Relaxed structures from a DFT study of these cases:
- cleavage on the (210) plane of NaCl (Fm-3m)
- the (210) surface of NaCl (Fm-3m); cut between atomic planes 1.25 Å apart, with Na and Cl outermost on both sides

They can include metastable forms, forms that only their symmetry keeps from distorting, and reference structures, such as a clean host or a free molecule. Many lattices were held, and may come from another functional. Learned potentials proposed many of the starting structures, and made any amorphous part.

A slab (13 Cl and 13 Na atoms), relaxed in r2SCAN with the first 6 atoms held:
26
Lattice="5.5972 0 0 2.7986 6.2579 0 0 0 27.5" pbc="T T F"
Na 2.799 5.006 12.508
Cl 5.597 5.006 12.508
Na 2.799 1.252 13.759
Cl 5.597 1.252 13.759
Cl 2.799 3.755 15.011
Na 5.597 3.755 15.011
Cl 2.818 5.126 6.228
Na 5.615 5.175 6.387
Na 5.623 1.181 7.611
Cl 2.819 1.293 7.554
Cl 5.61 3.742 8.702
Na 2.811 3.789 8.679
Na 2.804 0.019 10.026
Cl 2.807 6.243 10.048
Cl 2.804 2.521 11.247
Na 5.601 2.513 11.247
Na 2.8 6.242 16.262
Cl 5.603 6.235 16.275
Na 2.8 2.484 17.49
Cl 5.605 2.513 17.469
Cl 2.825 5.004 18.825
Na 5.63 4.957 18.869
Na 5.62 1.306 19.897
Cl 2.822 1.202 19.963
Na 2.837 3.567 21.152
Cl 5.631 3.61 21.305
